Relaxed structures: P42/mnm RuO2(110) on Pm-3m Sr3SnO(100)

5 cells of RuO2(110) on 4 of Sr3SnO(100), with [1-11] along [011]; the film is strained by +4.3% and +2.7% in the plane and −1.6% along its normal. The learned potential PET-MAD placed the film on the substrate, for up to three pairs of terminations. DFT then relaxed up to 6 Å on each side of the interface, with the rest of the substrate held and the rest of the film rigid, and the same atoms of each slab alone.

The interface (92 O, 40 Ru, 12 Sn and 36 Sr atoms), relaxed in r2SCAN+rVV10:
180
Lattice="5.1311 5.1311 0 -10.2621 10.2621 0 0 0 40.32" pbc="T T F"
Sr 2.561 2.565 6.897
Sr -2.57 7.697 6.897
Sr 2.561 7.696 6.897
Sr -2.57 12.828 6.897
Sn -0.005 5.132 7.256
Sn 5.126 5.132 7.256
Sn -5.136 10.263 7.256
Sn -0.005 10.263 7.256
Sr -0.003 2.568 9.64
O 2.562 2.564 9.604
Sr -2.568 5.132 9.637
Sr 2.563 5.132 9.637
Sr -5.134 7.699 9.64
O -2.569 7.695 9.604
Sr -0.003 7.699 9.64
O 2.562 7.695 9.604
Sr -7.699 10.263 9.637
Sr -2.568 10.263 9.637
Sr -5.134 12.83 9.64
O -2.569 12.826 9.604
Sn 0 0 12.239
Sr -2.566 2.566 12.239
Sr 2.566 2.566 12.239
Sn -5.131 5.131 12.239
Sn 0 5.131 12.239
Sr -7.697 7.697 12.239
Sr -2.566 7.697 12.239
Sn -5.131 10.262 12.239
O -2.566 2.566 14.804
Sr 0 2.566 14.804
O 2.566 2.566 14.804
Sr -2.566 5.131 14.804
Sr 2.566 5.131 14.804
O -7.697 7.697 14.804
Sr -5.131 7.697 14.804
O -2.566 7.697 14.804
Sr 0 7.697 14.804
Sr -7.697 10.262 14.804
Sr -2.566 10.262 14.804
Sr -5.131 12.828 14.804
Sn -4.993 10.365 17.221
Sn -0.149 4.877 17.335
Sn 5.016 5.102 17.276
Sn -5.054 5.243 17.286
Sr -2.466 7.841 17.389
Sr 2.276 7.442 17.565
Sr -7.728 12.67 17.61
Sr -7.427 7.88 17.652
O -2.271 8.288 19.578
O 1.543 7.003 19.769
O -7.971 12.442 19.993
O -7.034 8.237 20.109
Sr -0.079 2.317 20.278
Sr -4.572 7.68 20.27
Sr -2.416 10.534 20.319
Sr -3.603 4.135 20.438
Sr 2.525 4.833 20.359
Sr -0.878 6.57 20.355
Sr -6.168 10.848 20.442
Sr -4.079 14.322 20.401
O 4.434 5.471 21.581
O -2.972 6.341 21.638
O -4.082 9.555 21.642
O -1.689 3.487 21.665
O -4.945 12.562 21.66
O -0.416 5.587 22.843
O -1.433 8.632 22.786
O -8.668 9.652 22.799
O -2.493 11.654 22.825
Ru -1.315 1.864 22.935
O 0.565 2.512 22.856
O 2.914 3.298 22.908
O -4.179 4.265 22.89
O 1.949 6.329 22.921
O -5.254 7.329 22.861
Ru -3.359 7.993 22.922
Ru -6.962 8.464 22.89
O -6.309 10.449 22.89
Ru -5.451 14.141 22.946
Ru 1.226 4.415 23.037
Ru -2.288 4.942 22.964
Ru 0.308 7.476 23.032
Ru -0.751 10.521 23.008
Ru -4.41 11.075 22.957
Ru -8.012 11.65 22.951
O -1.803 3.39 24.115
O 4.313 5.436 24.091
O -2.838 6.49 24.1
O -3.862 9.525 24.097
O -4.923 12.624 24.112
O -6.998 8.508 24.794
O -8.017 11.566 24.831
O 1.233 4.408 24.909
O 0.159 7.488 24.892
O -0.864 10.59 24.882
O -0.159 2.222 26.03
Ru 1.727 2.855 26.037
Ru -1.866 3.378 26.028
O -3.569 4.536 26.01
O -1.187 5.308 26.033
Ru 4.291 5.431 26.017
Ru 0.697 5.948 26.049
Ru -2.889 6.467 26.021
O 2.587 6.587 26.018
Ru -6.495 6.982 26.018
O -4.595 7.612 26.012
O -2.216 8.393 26.037
Ru -0.33 9.033 26.041
O -9.398 9.415 26.022
Ru -3.915 9.534 26.02
Ru -7.506 10.043 25.999
O -5.621 10.679 26.009
O -3.243 11.472 26.026
Ru -4.946 12.617 26.029
O -6.648 13.761 26.019
O 1.213 4.407 27.222
O 0.186 7.485 27.222
O -6.997 8.512 27.222
O -0.84 10.564 27.222
O -8.023 11.59 27.222
O -1.869 3.381 27.951
O 4.288 5.433 27.951
O -2.896 6.459 27.951
O -3.922 9.538 27.951
O -4.948 12.617 27.951
Ru -1.356 1.84 29.135
O 0.542 2.474 29.141
O 2.902 3.26 29.143
O -4.282 4.286 29.143
Ru -2.382 4.919 29.135
O -0.484 5.552 29.141
O 1.875 6.338 29.143
O -5.308 7.365 29.143
Ru -3.408 7.997 29.135
O -1.51 8.631 29.141
O -8.694 9.657 29.141
O -6.334 10.443 29.143
Ru -4.434 11.076 29.135
O -2.537 11.71 29.141
Ru -5.461 14.155 29.135
Ru 1.209 4.405 29.154
Ru 0.183 7.484 29.154
Ru -7.001 8.51 29.154
Ru -0.844 10.562 29.154
Ru -8.027 11.589 29.154
O -1.867 3.38 30.312
O 4.29 5.432 30.312
O -2.893 6.459 30.312
O -3.919 9.537 30.312
O -4.946 12.616 30.312
O 1.206 4.404 31.073
O 0.18 7.482 31.073
O -7.004 8.508 31.073
O -0.847 10.561 31.073
O -8.03 11.587 31.073
Ru -1.873 3.374 32.171
Ru 4.285 5.427 32.171
Ru -2.899 6.453 32.171
Ru -3.925 9.532 32.171
Ru -4.951 12.61 32.171
O -0.207 2.22 32.316
Ru 1.719 2.866 32.34
O -3.538 4.531 32.31
O -1.233 5.299 32.316
Ru 0.692 5.945 32.34
O 2.619 6.583 32.31
Ru -6.491 6.971 32.34
O -4.564 7.61 32.31
O -2.259 8.378 32.316
Ru -0.334 9.024 32.34
Ru -7.517 10.05 32.34
O -5.591 10.688 32.31
O -3.285 11.456 32.316
O -6.617 13.767 32.31
O -4.311 14.535 32.316
O 1.209 4.406 33.373
O 0.183 7.485 33.373
O -7.001 8.511 33.373
O -0.843 10.563 33.373
O -8.027 11.589 33.373

The strained slab of P42/mnm RuO2(110) alone (80 O and 40 Ru atoms), relaxed in r2SCAN+rVV10:
120
Lattice="5.1311 5.1311 0 -10.2621 10.2621 0 0 0 25.6" pbc="T T F"
O -1.863 3.361 7.025
O 4.295 5.413 7.026
O -2.889 6.439 7.025
O -3.915 9.518 7.025
O -4.941 12.597 7.025
Ru -1.35 1.822 8.051
O 0.569 2.466 8.105
O 2.889 3.229 8.104
Ru -2.376 4.9 8.051
O -0.458 5.544 8.105
O 1.862 6.308 8.104
O -5.321 7.334 8.104
Ru -3.403 7.979 8.051
O -1.484 8.623 8.105
O 0.836 9.387 8.104
O -8.667 9.649 8.105
O -6.347 10.413 8.104
Ru -4.429 11.057 8.051
O -2.51 11.702 8.105
Ru -5.455 14.136 8.051
Ru 1.215 4.387 8.235
Ru 0.189 7.465 8.235
Ru -6.994 8.492 8.235
Ru -0.837 10.544 8.235
Ru -8.021 11.57 8.235
O -1.863 3.361 9.329
O 4.295 5.414 9.329
O -2.889 6.44 9.329
O -3.915 9.518 9.329
O -4.941 12.597 9.329
O 1.216 4.387 10.084
O 0.19 7.466 10.084
O -6.994 8.492 10.084
O -0.836 10.544 10.084
O -8.02 11.571 10.084
O -0.164 2.211 11.235
Ru -1.862 3.362 11.232
O -3.56 4.512 11.233
O -1.19 5.29 11.234
Ru 4.295 5.414 11.232
Ru -2.888 6.44 11.232
O 2.597 6.564 11.234
O -4.586 7.59 11.234
O -2.216 8.368 11.235
Ru -3.914 9.519 11.232
O -5.612 10.669 11.234
O -3.242 11.447 11.235
Ru -4.941 12.598 11.232
O -6.639 13.748 11.234
O -4.269 14.526 11.235
Ru 1.73 2.849 11.254
Ru 0.704 5.927 11.253
Ru -6.479 6.953 11.253
Ru -0.322 9.006 11.253
Ru -7.506 10.032 11.254
O 1.218 4.388 12.435
O 0.192 7.467 12.435
O -6.992 8.493 12.435
O -0.834 10.545 12.435
O -8.018 11.572 12.435
O -1.864 3.362 13.164
O 4.293 5.414 13.164
O -2.89 6.441 13.164
O -3.917 9.519 13.164
O -4.943 12.598 13.164
Ru -1.351 1.821 14.348
Ru -2.377 4.9 14.348
Ru -3.403 7.979 14.348
Ru -4.429 11.057 14.348
Ru -5.455 14.136 14.348
O 0.547 2.455 14.354
O 2.907 3.241 14.356
Ru 1.214 4.386 14.366
O -0.479 5.534 14.354
O 1.881 6.32 14.356
O -5.303 7.346 14.356
Ru 0.188 7.465 14.366
Ru -6.996 8.491 14.366
O -1.505 8.612 14.354
O 0.854 9.398 14.356
O -8.689 9.639 14.354
O -6.329 10.425 14.356
Ru -0.838 10.544 14.366
Ru -8.022 11.57 14.366
O -2.531 11.691 14.354
O -1.862 3.361 15.525
O 4.295 5.414 15.525
O -2.888 6.44 15.525
O -3.914 9.519 15.525
O -4.94 12.597 15.525
O 1.211 4.385 16.285
O 0.185 7.463 16.285
O -6.998 8.49 16.285
O -0.841 10.542 16.285
O -8.025 11.568 16.285
Ru -1.867 3.356 17.384
Ru 4.29 5.408 17.384
Ru -2.894 6.434 17.384
Ru -3.92 9.513 17.384
Ru -4.946 12.592 17.384
O -0.201 2.202 17.529
O -3.533 4.512 17.523
O -1.228 5.28 17.529
O 2.624 6.565 17.523
O -4.559 7.591 17.523
O -2.254 8.359 17.529
O -5.586 10.67 17.523
O -3.28 11.438 17.529
O -6.612 13.748 17.523
O -4.306 14.516 17.529
Ru 1.724 2.847 17.553
Ru 0.698 5.926 17.553
Ru -6.486 6.952 17.553
Ru -0.329 9.005 17.553
Ru -7.512 10.031 17.553
O 1.214 4.387 18.586
O 0.188 7.466 18.586
O -6.995 8.492 18.586
O -0.838 10.545 18.586
O -8.022 11.571 18.586

The interface (92 O, 40 Ru, 12 Sn and 36 Sr atoms), relaxed in r2SCAN+rVV10:
180
Lattice="5.1311 5.1311 0 -10.2621 10.2621 0 0 0 40.32" pbc="T T F"
Sr -0.008 2.56 7.166
Sr -2.573 5.125 7.157
Sr 2.558 5.125 7.157
Sr -5.139 7.691 7.166
Sr -0.008 7.691 7.166
Sr -7.704 10.256 7.157
Sr -2.573 10.256 7.157
Sr -5.139 12.822 7.166
O -2.569 7.69 7.331
O 2.562 7.69 7.331
O -7.7 12.821 7.331
O -2.569 12.821 7.331
Sn -0.002 5.131 9.658
Sn 5.129 5.131 9.658
Sn -5.133 10.262 9.658
Sn -0.002 10.262 9.658
Sr 2.563 2.562 9.762
Sr -2.568 7.693 9.762
Sr 2.563 7.693 9.762
Sr -2.568 12.824 9.762
O -2.566 2.566 12.338
Sr 0 2.566 12.338
O 2.566 2.566 12.338
Sr -2.566 5.131 12.338
Sr 2.566 5.131 12.338
O -7.697 7.697 12.338
Sr -5.131 7.697 12.338
O -2.566 7.697 12.338
Sr 0 7.697 12.338
Sr -7.697 10.262 12.338
Sr -2.566 10.262 12.338
Sr -5.131 12.828 12.338
Sn 0 0 14.903
Sr -2.566 2.566 14.903
Sr 2.566 2.566 14.903
Sn -5.131 5.131 14.903
Sn 0 5.131 14.903
Sr -7.697 7.697 14.903
Sr -2.566 7.697 14.903
Sn -5.131 10.262 14.903
Sr -2.575 5.146 17.248
Sr -5.142 7.732 17.28
Sr -7.832 10.216 17.273
Sr -0.01 2.563 17.387
O -2.505 2.655 17.392
O -2.64 7.639 17.374
O -7.648 7.712 17.399
Sr 0.014 7.683 17.4
O -7.756 12.716 17.457
Sr -5.144 12.715 17.536
Sr -2.529 10.238 17.638
Sr 2.585 5.149 17.745
Sn -5.299 14.941 20.189
Sr -2.233 3.202 20.329
Sn 0.125 6.003 20.282
Sn -0.642 9.254 20.284
Sr -7.949 12.321 20.305
Sr -3.264 7.01 20.375
Sr -7.165 8.423 20.37
Sn -4.206 10.775 20.549
O -6.157 10.843 21.349
O 3.262 3.837 21.437
O -4.112 4.699 21.402
O 1.862 6.623 21.474
O -5.206 7.742 21.489
O -3.785 9.915 22.521
O -0.724 0.769 22.747
O -1.738 3.748 22.663
O 0.705 4.501 22.712
Ru -1.042 5.698 22.682
O -2.745 6.858 22.662
O -7.578 8.705 22.72
Ru -2.02 8.81 22.701
Ru -9.259 9.863 22.677
O -1.411 10.759 22.727
O -8.54 11.809 22.654
O -4.754 13.054 22.73
Ru -0.004 2.638 22.836
Ru 2.558 5.203 22.773
Ru -4.689 6.233 22.811
O -0.383 7.634 22.776
Ru 1.448 8.238 22.828
Ru -5.702 9.281 22.798
Ru -3.092 11.904 22.763
Ru -6.576 12.449 22.799
O 3.115 3.683 23.943
O -4.151 4.686 23.949
O -6.155 10.858 23.93
O 1.984 6.719 23.955
O -5.178 7.771 23.951
O -0.05 2.638 24.707
O -1.08 5.695 24.661
O -2.11 8.775 24.659
O -9.268 9.833 24.658
O -3.113 11.886 24.698
Ru 0.471 1.085 25.848
Ru -0.56 4.184 25.849
Ru -1.584 7.245 25.833
O -6.877 8.922 25.847
Ru -2.608 10.327 25.839
O -7.902 11.996 25.841
Ru -3.635 13.419 25.844
O -2.447 3.536 25.855
Ru 3.039 3.657 25.854
Ru -4.151 4.684 25.86
O 1.328 4.804 25.852
O 3.716 5.592 25.861
O -3.469 6.613 25.855
Ru 2.007 6.737 25.861
Ru -5.171 7.768 25.861
O 0.296 7.882 25.856
O -4.49 9.697 25.851
Ru -6.194 10.849 25.852
O -0.725 10.962 25.853
O -5.512 12.778 25.856
O -0.045 2.633 27.044
O -1.071 5.712 27.044
O -2.097 8.791 27.044
O -9.281 9.817 27.044
O -3.123 11.869 27.044
O 3.03 3.66 27.773
O -4.153 4.686 27.773
O 2.004 6.738 27.773
O -5.179 7.764 27.773
O -6.206 10.843 27.773
Ru -0.049 2.632 28.975
O -1.742 3.779 28.962
O 0.618 4.565 28.964
Ru 2.518 5.198 28.957
Ru -1.075 5.71 28.975
O 4.415 5.831 28.962
Ru -4.666 6.224 28.957
O -2.768 6.858 28.962
O -0.408 7.644 28.964
Ru 1.491 8.276 28.957
O -7.592 8.67 28.964
Ru -2.101 8.789 28.975
Ru -5.692 9.303 28.957
Ru -9.285 9.815 28.975
O -3.794 9.936 28.962
O -1.434 10.722 28.964
O -8.618 11.748 28.964
Ru -3.127 11.867 28.975
Ru -6.718 12.381 28.957
O -4.82 13.015 28.962
O 3.033 3.659 30.133
O -4.151 4.685 30.133
O 2.007 6.738 30.133
O -5.177 7.764 30.133
O -6.203 10.842 30.133
O -0.052 2.63 30.894
O -1.078 5.709 30.894
O -2.104 8.787 30.894
O -9.287 9.813 30.894
O -3.13 11.866 30.894
Ru 3.027 3.653 31.993
Ru -4.157 4.679 31.993
Ru 2.001 6.732 31.993
Ru -5.183 7.758 31.993
Ru -6.209 10.837 31.993
O -2.49 3.526 32.138
O 1.361 4.81 32.132
O 3.667 5.578 32.138
O -5.822 5.836 32.132
O -3.517 6.604 32.138
O 0.335 7.889 32.132
O -6.848 8.915 32.132
O -4.543 9.683 32.138
O -7.874 11.993 32.132
O -5.569 12.761 32.138
Ru 0.461 1.093 32.162
Ru -0.565 4.171 32.162
Ru -1.591 7.25 32.162
Ru -2.618 10.329 32.162
Ru -3.644 13.407 32.162
O -0.049 2.633 33.195
O -1.075 5.711 33.195
O -2.101 8.79 33.195
O -9.284 9.816 33.195
O -3.127 11.868 33.195
